Relaxed structures: I4/mmm Ca4Bi2O(001) on I-4 ZnAl2Se4(100)

5 cells of Ca4Bi2O(001) on 2 of ZnAl2Se4(100), with [120] along [001]; the film is strained by +5.0% and +2.8% in the plane and −1.8% along its normal. The learned potential PET-MAD placed the film on the substrate, for up to three pairs of terminations. DFT then relaxed up to 6 Å on each side of the interface, with the rest of the substrate held and the rest of the film rigid, and the same atoms of each slab alone.

The interface (28 Al, 30 Bi, 60 Ca, 15 O, 56 Se and 14 Zn atoms), relaxed in r2SCAN+rVV10:
203
Lattice="0 10.8518 0 -11.0858 0 0 0 0 57.6" pbc="T T F"
Se -9.623 1.282 6.988
Se -4.08 1.282 6.988
Se -6.972 4.137 7.099
Se -1.429 4.137 7.099
Al -8.346 2.65 8.331
Al -2.803 2.65 8.331
Zn -10.737 0.457 8.82
Zn -5.194 0.457 8.82
Al -5.915 4.981 8.92
Al -0.372 4.981 8.92
Se -6.951 6.881 9.876
Se -1.408 6.881 9.876
Se -9.631 9.416 9.93
Se -4.088 9.416 9.93
Se -6.991 1.47 10.027
Se -1.448 1.47 10.027
Se -9.669 3.954 9.994
Se -4.126 3.954 9.994
Al -8.3 10.835 11.345
Al -2.757 10.835 11.345
Zn -8.328 5.45 11.377
Zn -2.785 5.45 11.377
Al -11.075 8.152 11.358
Al -5.532 8.152 11.358
Se -9.712 1.414 12.675
Se -4.169 1.414 12.675
Se -6.855 3.991 12.727
Se -1.312 3.991 12.727
Se -9.682 6.86 12.818
Se -4.14 6.86 12.818
Se -7.003 9.417 12.762
Se -1.46 9.417 12.762
Zn -5.543 0 14.13
Zn 0 0 14.13
Al -8.314 2.713 14.13
Al -2.772 2.713 14.13
Al -5.543 5.426 14.13
Al 0 5.426 14.13
Se -6.946 6.86 15.442
Se -1.403 6.86 15.442
Se -9.774 3.991 15.534
Se -4.231 3.991 15.534
Se -9.626 9.417 15.498
Se -4.083 9.417 15.498
Se -6.911 1.435 15.59
Se -1.368 1.435 15.59
Al -8.314 0 16.902
Al -2.772 0 16.902
Zn -8.314 5.426 16.902
Zn -2.772 5.426 16.902
Al -5.543 8.139 16.902
Al 0 8.139 16.902
Se -9.718 1.435 18.213
Se -4.175 1.435 18.213
Se -6.855 3.991 18.27
Se -1.312 3.991 18.27
Se -7.003 9.417 18.305
Se -1.46 9.417 18.305
Se -9.682 6.86 18.361
Se -4.14 6.86 18.361
Zn -5.543 0 19.673
Zn 0 0 19.673
Al -8.314 2.713 19.673
Al -2.772 2.713 19.673
Al -5.543 5.426 19.673
Al 0 5.426 19.673
Se -6.946 6.863 20.995
Se -1.4 6.87 20.975
Se -9.626 9.42 21.049
Se -4.101 9.405 21.035
Se -6.914 1.423 21.14
Se -1.359 1.416 21.125
Se -9.774 4.001 21.086
Se -4.237 4.007 21.079
Zn -8.325 5.466 22.445
Zn -2.788 5.478 22.429
Al -0.004 8.141 22.444
Al -2.777 10.83 22.436
Al -5.557 8.152 22.464
Al -8.306 10.826 22.473
Se -4.081 1.527 23.692
Se -1.412 3.961 23.768
Se -9.594 1.442 23.854
Se -7.035 3.981 23.917
Se -6.978 9.424 23.91
Se -1.478 9.374 23.854
Se -9.678 6.909 23.965
Se -4.156 6.888 23.954
Al -10.783 5.035 24.919
Zn -0.275 0.333 24.971
Zn -5.758 0.438 24.985
Al -5.263 5.049 24.988
Al -2.732 2.669 25.403
Al -8.288 2.63 25.574
Se -1.691 1.021 26.668
Se -3.933 4.261 26.709
Se -9.884 3.951 26.752
Se -6.854 1.3 26.867
Ca -5.418 3.177 29.184
Ca -7.54 9.879 29.444
Ca -0.843 1.193 29.48
Ca -9.745 5.476 29.471
Ca -3.097 7.65 29.5
Bi -6.422 6.538 29.553
Bi -10.863 8.739 29.586
Bi -4.241 0.038 29.651
Bi -1.962 4.405 29.693
Bi -8.681 2.237 29.776
O -0.892 1.135 31.944
Ca -3.14 2.232 31.93
Ca -7.508 4.39 31.947
Ca -4.232 5.436 31.908
O -9.751 5.496 31.93
Ca -0.884 6.575 31.944
Ca -8.646 7.648 31.921
O -3.11 7.653 31.883
Ca -5.333 8.728 31.928
O -7.548 9.809 31.899
Ca -2.005 9.839 31.933
Ca -9.766 0.038 31.957
Ca -6.419 1.148 31.974
Ca -10.873 3.322 31.991
O -5.331 3.299 32.038
Bi -4.218 0.053 34.195
Bi -8.653 2.224 34.195
Bi -2.001 4.394 34.195
Bi -6.436 6.564 34.195
Bi -10.87 8.735 34.195
Ca -0.891 1.136 34.531
Ca -5.325 3.307 34.531
Ca -9.76 5.477 34.531
Ca -3.108 7.647 34.531
Ca -7.543 9.818 34.531
Ca -4.216 0.053 37.421
Ca -8.651 2.223 37.421
Ca -1.999 4.394 37.421
Ca -6.434 6.564 37.421
Ca -10.868 8.734 37.421
Bi -0.891 1.138 37.756
Bi -5.326 3.308 37.756
Bi -9.76 5.479 37.756
Bi -3.109 7.649 37.756
Bi -7.543 9.819 37.756
Ca -9.76 0.053 40.019
O -4.217 0.053 40.019
Ca -6.434 1.137 40.021
O -8.651 2.224 40.019
Ca -3.109 2.224 40.019
Ca -10.868 3.308 40.021
Ca -7.543 4.394 40.019
O -2 4.394 40.019
Ca -4.217 5.478 40.021
O -6.434 6.564 40.019
Ca -0.892 6.564 40.019
Ca -8.651 7.648 40.021
O -10.868 8.735 40.019
Ca -5.326 8.735 40.019
Ca -2 9.819 40.021
Bi -0.893 1.138 42.283
Bi -5.327 3.309 42.283
Bi -9.761 5.479 42.283
Bi -3.11 7.649 42.283
Bi -7.544 9.82 42.283
Ca -4.217 0.051 42.619
Ca -8.651 2.221 42.619
Ca -2 4.392 42.619
Ca -6.434 6.562 42.619
Ca -10.868 8.732 42.619
Ca -0.891 1.138 45.509
Ca -5.325 3.308 45.509
Ca -9.759 5.479 45.509
Ca -3.108 7.649 45.509
Ca -7.542 9.819 45.509
Bi -4.217 0.053 45.844
Bi -8.651 2.223 45.844
Bi -2 4.394 45.844
Bi -6.434 6.564 45.844
Bi -10.869 8.734 45.844
Ca -9.759 0.051 48.101
Ca -6.433 1.137 48.096
O -0.891 1.137 48.143
Ca -3.107 2.222 48.101
Ca -10.867 3.307 48.096
O -5.325 3.307 48.143
Ca -7.542 4.392 48.101
O -9.76 5.478 48.143
Ca -4.216 5.478 48.096
Ca -0.89 6.562 48.101
Ca -8.65 7.648 48.096
O -3.108 7.648 48.143
Ca -5.324 8.733 48.101
O -7.543 9.818 48.143
Ca -1.999 9.818 48.096
Bi -4.214 0.051 50.421
Bi -8.648 2.222 50.421
Bi -1.997 4.392 50.421
Bi -6.431 6.562 50.421
Bi -10.865 8.733 50.421
Ca -0.891 1.134 50.537
Ca -5.325 3.305 50.537
Ca -9.759 5.475 50.537
Ca -3.108 7.645 50.537
Ca -7.542 9.816 50.537

The strained slab of I4/mmm Ca4Bi2O(001) alone (30 Bi, 60 Ca and 15 O atoms), relaxed in r2SCAN+rVV10:
105
Lattice="0 10.8518 0 -11.0858 0 0 0 0 34.56" pbc="T T F"
Ca -0.896 1.129 6.757
Ca -5.327 3.301 6.755
Ca -9.755 5.471 6.758
Ca -3.109 7.637 6.759
Ca -7.541 9.813 6.757
Bi -4.218 0.045 6.885
Bi -8.652 2.218 6.884
Bi -2.003 4.386 6.885
Bi -6.435 6.556 6.884
Bi -10.871 8.727 6.882
Ca -9.761 0.047 9.197
Ca -6.436 1.128 9.205
O -0.892 1.131 9.152
Ca -3.11 2.216 9.201
Ca -10.87 3.299 9.202
O -5.327 3.3 9.157
Ca -7.543 4.385 9.201
O -9.76 5.471 9.153
Ca -4.218 5.47 9.207
Ca -0.892 6.556 9.199
Ca -8.654 7.641 9.204
O -3.109 7.639 9.154
Ca -5.326 8.727 9.199
O -7.544 9.813 9.152
Ca -2 9.809 9.204
Bi -4.217 0.045 11.463
Bi -8.651 2.216 11.463
Bi -2 4.386 11.463
Bi -6.434 6.556 11.463
Bi -10.868 8.727 11.463
Ca -0.889 1.129 11.799
Ca -5.324 3.299 11.799
Ca -9.758 5.469 11.799
Ca -3.107 7.64 11.799
Ca -7.541 9.81 11.799
Ca -4.215 0.045 14.689
Ca -8.649 2.216 14.689
Ca -1.998 4.386 14.689
Ca -6.432 6.556 14.689
Ca -10.866 8.727 14.689
Bi -0.89 1.13 15.024
Bi -5.324 3.301 15.024
Bi -9.758 5.471 15.024
Bi -3.107 7.641 15.024
Bi -7.541 9.812 15.024
Ca -9.759 0.046 17.287
O -4.215 0.045 17.287
Ca -6.433 1.13 17.289
O -8.65 2.216 17.287
Ca -3.107 2.216 17.287
Ca -10.867 3.3 17.289
Ca -7.542 4.386 17.287
O -1.998 4.386 17.287
Ca -4.215 5.47 17.289
O -6.433 6.556 17.287
Ca -0.89 6.557 17.287
Ca -8.65 7.641 17.289
O -10.867 8.727 17.287
Ca -5.324 8.727 17.287
Ca -1.998 9.811 17.289
Bi -0.891 1.131 19.551
Bi -5.325 3.301 19.551
Bi -9.76 5.471 19.551
Bi -3.108 7.642 19.551
Bi -7.543 9.812 19.551
Ca -4.215 0.043 19.887
Ca -8.65 2.214 19.887
Ca -1.998 4.384 19.887
Ca -6.432 6.554 19.887
Ca -10.867 8.725 19.887
Ca -0.889 1.13 22.777
Ca -5.324 3.301 22.777
Ca -9.758 5.471 22.777
Ca -3.106 7.641 22.777
Ca -7.541 9.812 22.777
Bi -4.216 0.045 23.112
Bi -8.65 2.216 23.112
Bi -1.998 4.386 23.112
Bi -6.433 6.556 23.112
Bi -10.867 8.727 23.112
Ca -9.757 0.044 25.369
Ca -6.431 1.129 25.364
O -0.889 1.129 25.411
Ca -3.106 2.214 25.369
Ca -10.866 3.299 25.364
O -5.324 3.3 25.411
Ca -7.54 4.384 25.369
O -9.758 5.47 25.411
Ca -4.214 5.47 25.364
Ca -0.889 6.555 25.369
Ca -8.649 7.64 25.364
O -3.107 7.64 25.411
Ca -5.323 8.725 25.369
O -7.541 9.811 25.411
Ca -1.997 9.811 25.364
Bi -4.212 0.044 27.689
Bi -8.647 2.214 27.689
Bi -1.995 4.384 27.689
Bi -6.429 6.555 27.689
Bi -10.864 8.725 27.689
Ca -0.889 1.127 27.805
Ca -5.323 3.297 27.805
Ca -9.758 5.467 27.805
Ca -3.106 7.638 27.805
Ca -7.541 9.808 27.805
